Relaxed point defects in Zr5Ti7O24 (Pc)

Each is one defect in a periodic cell, named by the atoms that it adds and removes. Nearby atoms may have rearranged, and its site needn't be the most stable one. Unless it was free, the lattice is the bulk crystal's, which may come from another functional.

Nb in place of one Ti atom (NbO96Ti27Zr20, charge +1), loosely relaxed in r2SCAN:
144
Lattice="-10.7032 0 0.0163 -5.3497 0 -10.0206 0 -14.3918 0" pbc="T T T"
Zr -16.027 -13.26 -9.988
Zr -10.679 -13.246 -10.003
O -12.403 -7.333 -9.827
O -7.05 -7.335 -9.822
O -15.1 -7.022 -9.81
O -9.736 -7.034 -9.824
O -14.843 -11.789 -9.352
O -9.493 -11.784 -9.361
O -12.233 -2.442 -9.387
O -6.881 -2.435 -9.402
O -11.377 -9.515 -9.227
O -6.025 -9.523 -9.237
O -14.047 -4.83 -9.189
O -8.693 -4.85 -9.218
O -9.479 -2.348 -8.954
O -12.146 -11.996 -8.946
O -6.787 -12.002 -8.95
O -14.835 -2.336 -8.95
O -13.964 -9.529 -8.753
O -8.611 -9.53 -8.752
O -11.279 -4.755 -8.736
O -5.928 -4.741 -8.745
O -8.551 -0.051 -8.485
O -13.902 -0.036 -8.478
O -11.208 -14.289 -8.295
O -5.856 -14.296 -8.3
Ti -12.714 -8.318 -8.155
Ti -7.361 -8.322 -8.162
Ti -10.06 -6.02 -8.168
Ti -4.718 -6.008 -8.161
Zr -7.662 -3.59 -7.855
Zr -10.32 -10.703 -7.793
Zr -4.964 -10.707 -7.808
Zr -13.006 -3.59 -7.812
Ti -12.827 -13.174 -7.569
Ti -7.461 -13.203 -7.596
Ti -10.113 -1.186 -7.505
Ti -4.76 -1.203 -7.506
O -11.051 -7.339 -7.305
O -5.701 -7.344 -7.32
O -13.735 -7.005 -7.32
O -8.387 -7.008 -7.325
O -13.993 -11.896 -6.887
O -8.648 -11.923 -6.914
O -11.348 -2.402 -6.839
O -5.995 -2.407 -6.839
O -12.116 -9.502 -6.715
O -6.763 -9.506 -6.718
O -9.482 -4.877 -6.694
O -4.124 -4.87 -6.703
O -14.088 -2.362 -6.484
O -8.74 -2.375 -6.495
O -11.377 -11.948 -6.443
O -6.031 -11.944 -6.448
O -6.882 -4.762 -6.262
O -9.51 -9.592 -6.222
O -4.144 -9.587 -6.246
O -12.224 -4.76 -6.247
O -12.429 -14.063 -5.937
O -7.073 -14.063 -5.948
O -9.775 -0.126 -5.896
O -4.425 -0.118 -5.902
Ti -5.378 -8.349 -5.68
Ti -13.431 -6.034 -5.654
Ti -8.119 -5.988 -5.69
Ti -10.763 -8.346 -5.64
Zr -7.813 -10.841 -5.397
Zr -13.156 -10.781 -5.334
Zr -5.172 -3.659 -5.291
Zr -10.53 -3.632 -5.295
Ti -10.793 -13.176 -5.053
Ti -5.438 -13.177 -5.055
Zr -13.36 -1.136 -4.975
Zr -8.001 -1.148 -4.991
O -12.407 -7.354 -4.81
O -7.042 -7.342 -4.844
O -9.7 -7.085 -4.764
O -4.365 -7.064 -4.812
O -9.56 -11.966 -4.388
O -4.195 -11.958 -4.398
O -12.17 -2.593 -4.334
O -6.818 -2.607 -4.336
O -11.353 -9.542 -4.203
O -5.974 -9.538 -4.22
O -8.714 -4.876 -4.204
O -3.35 -4.874 -4.216
O -6.803 -12.045 -3.956
O -12.151 -12.045 -3.931
O -9.47 -2.391 -3.934
O -4.12 -2.396 -3.937
O -8.612 -9.692 -3.763
O -3.232 -9.649 -3.745
O -5.935 -4.872 -3.738
O -11.307 -4.844 -3.742
O -5.871 -14.35 -3.476
O -11.226 -14.349 -3.464
O -8.529 -0.101 -3.287
O -3.185 -0.102 -3.286
Ti -2.021 -8.376 -3.165
Nb -7.416 -8.344 -3.173
Ti -4.657 -6.051 -3.153
Ti -10.08 -6.035 -3.136
Zr -10.363 -10.814 -2.819
Zr -4.953 -10.803 -2.83
Zr -7.644 -3.688 -2.774
Zr -2.297 -3.676 -2.787
Ti -10.147 -1.215 -2.561
Ti -4.805 -1.223 -2.562
Ti -7.439 -13.194 -2.495
Ti -2.085 -13.208 -2.498
O -11.062 -7.374 -2.298
O -5.7 -7.384 -2.311
O -3.022 -7.052 -2.302
O -8.405 -7.017 -2.254
O -11.317 -2.489 -1.873
O -5.964 -2.5 -1.873
O -8.67 -11.979 -1.831
O -3.308 -11.983 -1.838
O -6.769 -9.544 -1.7
O -1.431 -9.529 -1.708
O -9.458 -4.879 -1.685
O -4.096 -4.886 -1.701
O -11.412 -12.034 -1.472
O -6.051 -12.032 -1.499
O -8.697 -2.438 -1.433
O -3.351 -2.44 -1.44
O -9.536 -9.608 -1.271
O -4.183 -9.621 -1.254
O -6.848 -4.807 -1.203
O -1.493 -4.801 -1.221
O -7.103 -14.269 -0.886
O -1.749 -14.273 -0.888
O -9.746 -0.328 -0.93
O -4.4 -0.329 -0.933
Ti -10.758 -8.357 -0.639
Ti -5.381 -8.363 -0.624
Ti -8.105 -5.999 -0.56
Ti -2.736 -6.045 -0.639
Zr -7.858 -10.745 -0.269
Zr -2.49 -10.73 -0.284
Zr -10.51 -3.599 -0.314
Zr -5.148 -3.616 -0.315
Ti -2.771 -1.223 -0.056
Ti -8.113 -1.22 -0.04

Nb in place of one Ti atom (NbO96Ti27Zr20, charge -1), loosely relaxed in r2SCAN:
144
Lattice="-10.7032 0 0.0163 -5.3497 0 -10.0206 0 -14.3918 0" pbc="T T T"
Zr -10.658 -13.26 -9.967
Zr -16.015 -13.242 -9.971
O -12.409 -7.357 -9.83
O -7.042 -7.34 -9.849
O -15.096 -7.005 -9.811
O -9.744 -7.004 -9.84
O -12.242 -2.436 -9.381
O -6.89 -2.428 -9.394
O -14.856 -11.763 -9.332
O -9.501 -11.764 -9.349
O -11.391 -9.534 -9.202
O -6.04 -9.528 -9.248
O -14.06 -4.816 -9.208
O -8.715 -4.811 -9.245
O -12.16 -12.014 -8.969
O -6.809 -12.014 -8.969
O -14.849 -2.324 -8.955
O -9.492 -2.326 -8.959
O -13.972 -9.511 -8.73
O -8.618 -9.508 -8.738
O -11.292 -4.743 -8.729
O -5.942 -4.738 -8.743
O -13.915 -0.02 -8.479
O -8.575 -0.01 -8.505
O -11.22 -14.296 -8.274
O -5.868 -14.298 -8.298
Ti -10.051 -6.02 -8.161
Ti -4.72 -6.01 -8.155
Ti -12.708 -8.3 -8.136
Ti -7.342 -8.299 -8.141
Zr -10.298 -10.685 -7.769
Zr -4.96 -10.662 -7.772
Zr -13.009 -3.607 -7.822
Zr -7.668 -3.596 -7.841
Ti -12.827 -13.169 -7.568
Ti -7.469 -13.179 -7.585
Ti -10.106 -1.188 -7.487
Ti -4.762 -1.192 -7.499
O -8.398 -6.946 -7.409
O -11.055 -7.351 -7.313
O -5.693 -7.346 -7.332
O -13.732 -6.977 -7.33
O -13.984 -11.895 -6.875
O -8.632 -11.897 -6.892
O -11.332 -2.399 -6.825
O -5.98 -2.408 -6.834
O -12.105 -9.508 -6.707
O -6.746 -9.527 -6.744
O -9.473 -4.818 -6.722
O -4.11 -4.845 -6.714
O -11.362 -11.954 -6.46
O -6.015 -11.961 -6.459
O -14.065 -2.341 -6.506
O -8.707 -2.326 -6.511
O -6.873 -4.744 -6.268
O -9.494 -9.569 -6.207
O -4.129 -9.59 -6.223
O -12.218 -4.752 -6.241
O -7.073 -14.078 -5.959
O -12.429 -14.06 -5.933
O -9.772 -0.107 -5.883
O -4.425 -0.115 -5.899
Ti -8.144 -5.969 -5.689
Ti -10.77 -8.339 -5.629
Ti -5.422 -8.342 -5.615
Ti -13.434 -6.027 -5.644
Zr -13.182 -10.763 -5.326
Zr -7.803 -10.802 -5.345
Zr -5.189 -3.677 -5.284
Zr -10.539 -3.644 -5.272
Ti -5.451 -13.171 -5.053
Ti -10.799 -13.161 -5.048
O -7.124 -7.403 -4.999
Zr -13.366 -1.132 -4.975
Zr -7.994 -1.134 -4.964
O -12.414 -7.37 -4.824
O -9.729 -7.044 -4.8
O -4.349 -7.02 -4.84
O -9.568 -11.952 -4.378
O -4.212 -11.965 -4.378
O -6 -9.649 -4.253
O -12.182 -2.591 -4.323
O -6.833 -2.62 -4.328
O -11.355 -9.544 -4.204
O -3.361 -4.851 -4.223
O -8.739 -4.84 -4.201
O -6.837 -12.1 -3.969
O -12.17 -12.05 -3.951
O -9.496 -2.361 -3.951
O -4.136 -2.386 -3.954
O -8.586 -9.697 -3.725
O -3.242 -9.636 -3.729
O -5.958 -4.895 -3.743
O -11.317 -4.847 -3.729
O -5.882 -14.385 -3.487
O -11.222 -14.343 -3.458
O -8.532 -0.097 -3.267
O -3.179 -0.093 -3.282
Ti -2.009 -8.372 -3.156
Nb -7.297 -8.307 -3.202
Ti -4.647 -6.066 -3.164
Ti -10.048 -6.034 -3.132
Zr -10.321 -10.776 -2.805
Zr -4.937 -10.806 -2.792
Zr -7.636 -3.705 -2.755
Zr -2.294 -3.687 -2.776
Ti -10.149 -1.21 -2.552
Ti -4.8 -1.226 -2.563
Ti -7.424 -13.202 -2.473
Ti -2.066 -13.195 -2.498
O -11.052 -7.387 -2.312
O -5.685 -7.411 -2.273
O -8.37 -6.967 -2.312
O -3.015 -7.041 -2.318
O -11.306 -2.491 -1.863
O -5.95 -2.506 -1.87
O -8.628 -11.971 -1.805
O -3.269 -11.962 -1.823
O -6.714 -9.6 -1.687
O -1.404 -9.544 -1.719
O -9.455 -4.859 -1.683
O -4.082 -4.867 -1.719
O -11.358 -12.054 -1.5
O -5.985 -12.101 -1.528
O -3.331 -2.421 -1.451
O -8.683 -2.422 -1.446
O -9.513 -9.597 -1.244
O -4.149 -9.623 -1.234
O -6.835 -4.8 -1.189
O -1.487 -4.799 -1.212
O -7.089 -14.284 -0.866
O -1.74 -14.271 -0.886
O -9.746 -0.317 -0.922
O -4.395 -0.32 -0.94
Ti -5.379 -8.385 -0.588
Ti -10.762 -8.347 -0.641
Ti -8.12 -6.034 -0.589
Ti -2.749 -6.039 -0.63
Zr -2.479 -10.698 -0.258
Zr -10.508 -3.61 -0.297
Zr -5.149 -3.633 -0.304
Zr -7.858 -10.706 -0.245
Ti -2.771 -1.209 -0.053
Ti -8.12 -1.217 -0.035

Nb in place of one Ti atom (NbO96Ti27Zr20, charge +1), loosely relaxed in HSE06:
144
Lattice="-10.7032 0 0.0163 -5.3497 0 -10.0206 0 -14.3918 0" pbc="T T T"
Zr -16.03 -13.258 -9.983
Zr -10.635 -13.252 -9.964
O -12.429 -7.338 -9.802
O -7.077 -7.337 -9.82
O -15.119 -7.021 -9.808
O -9.766 -7.03 -9.82
O -12.287 -2.455 -9.384
O -6.924 -2.459 -9.398
O -14.862 -11.763 -9.346
O -9.498 -11.758 -9.343
O -11.406 -9.516 -9.208
O -6.041 -9.512 -9.218
O -8.709 -4.856 -9.214
O -14.06 -4.843 -9.205
O -12.157 -12.025 -8.989
O -6.807 -12.019 -8.975
O -14.892 -2.298 -9.003
O -9.532 -2.309 -9.01
O -13.975 -9.501 -8.701
O -8.611 -9.516 -8.727
O -11.275 -4.752 -8.729
O -5.925 -4.754 -8.736
O -13.907 -0.024 -8.496
O -8.553 -0.014 -8.499
O -11.215 -14.307 -8.3
O -5.859 -14.303 -8.299
Ti -4.711 -6.02 -8.153
Ti -12.708 -8.288 -8.119
Ti -7.368 -8.308 -8.148
Ti -10.063 -6.009 -8.149
Zr -7.657 -3.646 -7.855
Zr -10.313 -10.685 -7.777
Zr -4.969 -10.693 -7.791
Zr -13.016 -3.639 -7.806
Ti -12.824 -13.173 -7.582
Ti -7.47 -13.171 -7.573
Ti -10.151 -1.218 -7.524
Ti -4.777 -1.2 -7.51
O -11.053 -7.345 -7.301
O -5.699 -7.341 -7.305
O -13.737 -6.991 -7.304
O -8.379 -6.999 -7.316
O -13.96 -11.883 -6.891
O -8.612 -11.882 -6.883
O -11.338 -2.433 -6.834
O -5.991 -2.399 -6.824
O -12.125 -9.496 -6.696
O -6.777 -9.498 -6.703
O -9.483 -4.888 -6.687
O -4.12 -4.865 -6.703
O -8.736 -2.383 -6.57
O -11.343 -11.967 -6.471
O -5.995 -11.972 -6.479
O -14.072 -2.344 -6.539
O -9.532 -9.58 -6.2
O -4.188 -9.586 -6.209
O -12.242 -4.784 -6.232
O -6.888 -4.771 -6.247
O -12.427 -14.066 -5.955
O -7.075 -14.063 -5.935
O -9.783 -0.138 -5.92
O -4.421 -0.116 -5.913
Ti -10.783 -8.337 -5.625
Ti -5.43 -8.35 -5.632
Ti -13.455 -6.035 -5.62
Ti -8.09 -6.036 -5.64
Zr -13.168 -10.779 -5.323
Zr -7.831 -10.749 -5.339
Zr -10.544 -3.684 -5.272
Zr -5.183 -3.669 -5.282
Ti -10.783 -13.177 -5.07
Ti -5.41 -13.164 -5.092
Zr -8.014 -1.21 -5.093
Zr -13.354 -1.151 -4.999
O -12.441 -7.367 -4.8
O -7.094 -7.37 -4.801
O -9.751 -7.054 -4.797
O -4.402 -7.052 -4.804
O -9.567 -11.966 -4.353
O -4.215 -11.941 -4.393
O -12.185 -2.619 -4.33
O -6.83 -2.611 -4.335
O -11.372 -9.537 -4.193
O -6.017 -9.536 -4.19
O -8.707 -4.887 -4.192
O -3.363 -4.883 -4.202
O -12.165 -12.069 -3.973
O -6.808 -12.05 -3.98
O -9.486 -2.387 -3.977
O -4.131 -2.375 -3.976
O -8.593 -9.649 -3.715
O -3.232 -9.644 -3.728
O -11.285 -4.869 -3.714
O -5.934 -4.862 -3.728
O -11.175 -14.359 -3.48
O -5.809 -14.321 -3.456
O -8.489 -0.142 -3.351
O -3.129 -0.107 -3.301
Ti -7.381 -8.388 -3.13
Ti -2.03 -8.377 -3.144
Ti -10.04 -6.078 -3.126
Ti -4.702 -6.076 -3.135
Zr -10.349 -10.762 -2.819
Zr -4.942 -10.765 -2.825
Zr -7.642 -3.689 -2.78
Zr -2.295 -3.697 -2.788
Ti -10.158 -1.248 -2.573
Ti -4.751 -1.231 -2.559
Nb -7.428 -13.225 -2.492
Ti -2.062 -13.189 -2.505
O -11.059 -7.391 -2.299
O -5.708 -7.395 -2.299
O -8.374 -7.056 -2.283
O -3.027 -7.051 -2.301
O -11.295 -2.504 -1.867
O -5.932 -2.492 -1.877
O -3.237 -11.951 -1.832
O -8.607 -11.927 -1.805
O -6.787 -9.544 -1.676
O -1.433 -9.531 -1.697
O -9.459 -4.896 -1.685
O -4.109 -4.893 -1.696
O -11.335 -12.07 -1.525
O -5.937 -12.098 -1.548
O -8.687 -2.418 -1.462
O -3.324 -2.414 -1.477
O -9.56 -9.608 -1.224
O -4.198 -9.613 -1.231
O -6.868 -4.803 -1.201
O -1.518 -4.808 -1.206
O -9.703 -0.265 -0.999
O -4.372 -0.305 -0.951
O -7.067 -14.284 -0.874
O -1.73 -14.28 -0.89
Ti -10.769 -8.357 -0.627
Ti -5.414 -8.363 -0.634
Ti -2.763 -6.057 -0.636
Ti -8.11 -6.047 -0.621
Zr -2.492 -10.709 -0.256
Zr -10.516 -3.643 -0.31
Zr -5.157 -3.624 -0.323
Zr -7.862 -10.655 -0.192
Ti -2.764 -1.213 -0.057
Ti -8.153 -1.259 -0.021

Nb in place of one Ti atom (NbO96Ti27Zr20, atomic moments summing to 0.9 μB), loosely relaxed in HSE06:
144
Lattice="-10.7032 0 0.0163 -5.3497 0 -10.0206 0 -14.3918 0" pbc="T T T"
Zr -16.007 -13.272 -9.96
Zr -10.636 -13.238 -9.984
O -12.43 -7.341 -9.801
O -7.08 -7.334 -9.818
O -15.121 -7.038 -9.801
O -9.763 -7.037 -9.82
O -14.867 -11.741 -9.35
O -12.24 -2.561 -9.395
O -6.924 -2.461 -9.403
O -9.498 -11.742 -9.34
O -11.398 -9.511 -9.205
O -6.042 -9.51 -9.216
O -14.057 -4.868 -9.198
O -8.707 -4.861 -9.207
O -12.149 -12.005 -8.983
O -6.808 -12.022 -8.983
O -14.904 -2.344 -8.962
O -9.524 -2.315 -9.008
O -13.969 -9.494 -8.701
O -8.609 -9.509 -8.725
O -11.275 -4.798 -8.723
O -5.922 -4.753 -8.74
O -13.965 -14.337 -8.474
O -8.564 -0.012 -8.5
O -11.238 -14.321 -8.326
O -5.881 -14.318 -8.293
Ti -4.712 -6.011 -8.156
Ti -12.705 -8.282 -8.12
Ti -7.363 -8.304 -8.146
Ti -10.053 -6.024 -8.148
Zr -7.654 -3.644 -7.862
Zr -10.313 -10.685 -7.771
Zr -4.957 -10.681 -7.786
Zr -13.01 -3.627 -7.835
Ti -12.837 -13.174 -7.592
Ti -7.471 -13.176 -7.581
Ti -10.157 -1.214 -7.533
Ti -4.776 -1.222 -7.517
O -11.049 -7.353 -7.297
O -5.697 -7.341 -7.307
O -13.734 -6.992 -7.301
O -8.375 -7.003 -7.308
O -13.956 -11.861 -6.893
O -8.607 -11.875 -6.887
O -11.337 -2.432 -6.83
O -6.002 -2.4 -6.81
O -12.125 -9.493 -6.693
O -6.775 -9.495 -6.702
O -9.489 -4.893 -6.68
O -4.144 -4.879 -6.685
O -8.735 -2.383 -6.587
O -11.341 -11.952 -6.455
O -5.988 -11.967 -6.488
O -14.07 -2.343 -6.535
O -6.898 -4.77 -6.25
O -9.529 -9.578 -6.198
O -4.182 -9.573 -6.206
O -12.251 -4.783 -6.235
O -12.429 -14.062 -5.958
O -7.079 -14.054 -5.934
O -9.786 -0.131 -5.936
O -4.426 -0.121 -5.901
Ti -10.782 -8.342 -5.622
Ti -5.426 -8.339 -5.633
Ti -13.456 -6.03 -5.623
Ti -8.095 -6.031 -5.634
Zr -13.159 -10.781 -5.325
Zr -7.827 -10.752 -5.339
Zr -10.562 -3.69 -5.277
Zr -5.196 -3.671 -5.278
Ti -10.782 -13.183 -5.063
Ti -5.406 -13.163 -5.098
Zr -8.014 -1.212 -5.105
Zr -13.357 -1.141 -4.994
O -12.439 -7.364 -4.797
O -7.091 -7.363 -4.803
O -9.75 -7.058 -4.797
O -4.397 -7.054 -4.799
O -9.557 -11.969 -4.354
O -4.197 -11.94 -4.4
O -12.208 -2.631 -4.335
O -6.848 -2.621 -4.327
O -11.361 -9.533 -4.187
O -6.007 -9.524 -4.189
O -8.714 -4.889 -4.182
O -3.363 -4.882 -4.197
O -12.154 -12.061 -3.966
O -6.78 -12.029 -3.991
O -9.512 -2.38 -4.014
O -4.142 -2.377 -3.974
O -8.584 -9.648 -3.72
O -3.221 -9.643 -3.733
O -11.291 -4.872 -3.713
O -5.932 -4.869 -3.738
O -11.178 -14.359 -3.486
O -5.803 -14.316 -3.463
O -8.493 -0.156 -3.368
O -3.126 -0.107 -3.291
Ti -7.38 -8.383 -3.132
Ti -2.025 -8.374 -3.144
Ti -10.05 -6.083 -3.126
Ti -4.704 -6.067 -3.131
Zr -10.334 -10.77 -2.814
Zr -4.928 -10.762 -2.842
Zr -7.665 -3.685 -2.764
Zr -2.305 -3.696 -2.78
Ti -10.146 -1.263 -2.562
Ti -4.76 -1.233 -2.555
Nb -7.435 -13.23 -2.496
Ti -2.043 -13.195 -2.496
O -11.066 -7.394 -2.297
O -5.709 -7.391 -2.3
O -8.381 -7.065 -2.288
O -3.026 -7.054 -2.299
O -11.323 -2.5 -1.877
O -5.952 -2.481 -1.874
O -3.222 -11.952 -1.828
O -8.605 -11.899 -1.808
O -6.8 -9.518 -1.667
O -1.436 -9.536 -1.694
O -9.487 -4.937 -1.669
O -4.12 -4.896 -1.692
O -5.922 -12.042 -1.554
O -11.312 -12.085 -1.525
O -8.758 -2.481 -1.501
O -3.337 -2.415 -1.477
O -9.564 -9.6 -1.224
O -4.197 -9.607 -1.236
O -6.882 -4.819 -1.211
O -1.526 -4.808 -1.206
O -9.704 -0.256 -1.013
O -1.722 -14.283 -0.88
O -7.011 -14.197 -0.897
O -4.366 -0.304 -0.949
Ti -10.774 -8.358 -0.625
Ti -5.416 -8.364 -0.639
Ti -8.118 -6.057 -0.622
Ti -2.769 -6.052 -0.638
Zr -2.495 -10.706 -0.251
Zr -10.512 -3.623 -0.326
Zr -5.198 -3.616 -0.296
Zr -7.859 -10.65 -0.199
Ti -2.767 -1.21 -0.059
Ti -8.144 -1.246 -0.004

P in place of one Ti atom (O96PTi27Zr20, charge +1), loosely relaxed in r2SCAN:
144
Lattice="-10.7032 0 0.0163 -5.3497 0 -10.0206 0 -14.3918 0" pbc="T T T"
Zr -15.986 -13.211 -9.983
O -15.111 -7.022 -9.861
O -7.067 -7.342 -9.824
O -9.763 -7.011 -9.84
O -12.464 -7.372 -9.615
O -6.877 -2.458 -9.399
O -12.231 -2.444 -9.392
O -9.492 -11.788 -9.35
O -14.841 -11.684 -9.316
O -6.009 -9.507 -9.211
O -14.03 -4.864 -9.216
O -8.701 -4.858 -9.219
O -11.415 -9.355 -9.067
O -6.795 -12.006 -8.962
O -14.827 -2.34 -8.957
O -9.481 -2.34 -8.963
O -12.119 -11.942 -8.93
O -5.911 -4.779 -8.757
O -8.602 -9.545 -8.748
O -13.78 -9.337 -8.713
O -11.271 -4.749 -8.74
O -13.897 -0.008 -8.485
O -8.534 -0.049 -8.478
O -11.199 -14.264 -8.291
O -5.84 -14.283 -8.309
P -12.598 -8.315 -8.155
Ti -7.369 -8.327 -8.162
Ti -4.699 -6.053 -8.219
Ti -10.059 -6.012 -8.18
Zr -10.311 -10.729 -7.793
Zr -12.999 -3.623 -7.836
Zr -7.662 -3.605 -7.838
Zr -4.974 -10.67 -7.738
Ti -7.466 -13.178 -7.582
Ti -12.821 -13.147 -7.571
O -11.18 -7.429 -7.46
Ti -10.112 -1.185 -7.502
Ti -4.767 -1.197 -7.521
O -13.596 -7.213 -7.4
O -5.699 -7.347 -7.314
O -8.438 -7.035 -7.325
O -13.994 -11.873 -6.882
O -8.64 -11.899 -6.884
O -5.983 -2.425 -6.857
O -12.232 -9.362 -6.805
O -11.344 -2.408 -6.838
O -6.791 -9.504 -6.701
O -4.082 -4.969 -6.74
O -9.471 -4.872 -6.716
O -6.019 -11.948 -6.453
O -14.096 -2.409 -6.49
O -8.731 -2.363 -6.503
O -11.4 -11.882 -6.412
O -12.21 -4.808 -6.263
O -6.87 -4.784 -6.271
O -9.561 -9.588 -6.225
O -4.188 -9.584 -6.187
O -7.063 -14.068 -5.945
O -12.426 -14.047 -5.944
O -9.781 -0.111 -5.889
O -4.42 -0.13 -5.907
Ti -10.809 -8.346 -5.662
Ti -13.429 -6.087 -5.707
Ti -8.097 -6.035 -5.669
Ti -5.455 -8.334 -5.634
Zr -13.197 -10.753 -5.325
Zr -7.838 -10.785 -5.323
Zr -10.521 -3.656 -5.288
Zr -5.155 -3.677 -5.317
Ti -5.439 -13.184 -5.054
Ti -10.806 -13.164 -5.04
Zr -13.352 -1.154 -5
Zr -7.997 -1.15 -4.983
O -9.769 -7.045 -4.853
O -12.421 -7.359 -4.806
O -7.087 -7.36 -4.806
O -4.375 -7.072 -4.823
O -9.563 -11.948 -4.371
O -4.204 -11.945 -4.396
O -6.805 -2.619 -4.354
O -11.408 -9.564 -4.266
O -12.162 -2.606 -4.343
O -6.03 -9.537 -4.18
O -8.692 -4.893 -4.211
O -3.328 -4.908 -4.244
O -4.109 -2.414 -3.951
O -12.171 -12.044 -3.928
O -6.809 -12.047 -3.944
O -9.464 -2.397 -3.938
O -5.918 -4.867 -3.751
O -8.618 -9.637 -3.72
O -3.263 -9.643 -3.707
O -11.274 -4.854 -3.725
O -11.207 -14.34 -3.462
O -5.853 -14.348 -3.467
O -8.518 -0.1 -3.277
O -3.16 -0.116 -3.3
Ti -2.032 -8.371 -3.162
Ti -4.665 -6.067 -3.164
Ti -7.389 -8.378 -3.142
Ti -10.035 -6.071 -3.144
Zr -10.351 -10.782 -2.825
Zr -4.984 -10.796 -2.832
Zr -7.623 -3.704 -2.779
Zr -2.287 -3.698 -2.806
Ti -10.14 -1.22 -2.553
Ti -4.779 -1.229 -2.573
Ti -7.455 -13.18 -2.476
Ti -2.082 -13.206 -2.492
O -11.06 -7.403 -2.334
O -5.723 -7.359 -2.284
O -8.381 -7.063 -2.278
O -3.034 -7.064 -2.301
O -11.301 -2.504 -1.873
O -5.95 -2.508 -1.883
O -8.685 -11.979 -1.792
O -3.317 -11.986 -1.828
O -1.442 -9.532 -1.711
O -9.432 -4.903 -1.689
O -4.086 -4.885 -1.719
O -6.815 -9.488 -1.641
O -11.403 -12.022 -1.475
O -6.069 -12.003 -1.481
O -8.683 -2.44 -1.441
O -3.331 -2.441 -1.448
O -9.559 -9.625 -1.228
O -4.234 -9.632 -1.205
O -6.832 -4.839 -1.204
O -1.489 -4.816 -1.222
O -7.096 -14.263 -0.878
O -1.726 -14.267 -0.88
O -9.746 -0.322 -0.921
O -4.383 -0.326 -0.94
Ti -5.412 -8.339 -0.654
Ti -10.775 -8.369 -0.646
Ti -8.086 -6.074 -0.609
Ti -2.744 -6.045 -0.645
Zr -2.489 -10.747 -0.282
Zr -10.491 -3.623 -0.321
Zr -5.136 -3.61 -0.326
Zr -7.853 -10.684 -0.246
Ti -2.745 -1.222 -0.054
Zr -5.329 -13.249 0.005
Ti -8.114 -1.224 -0.046
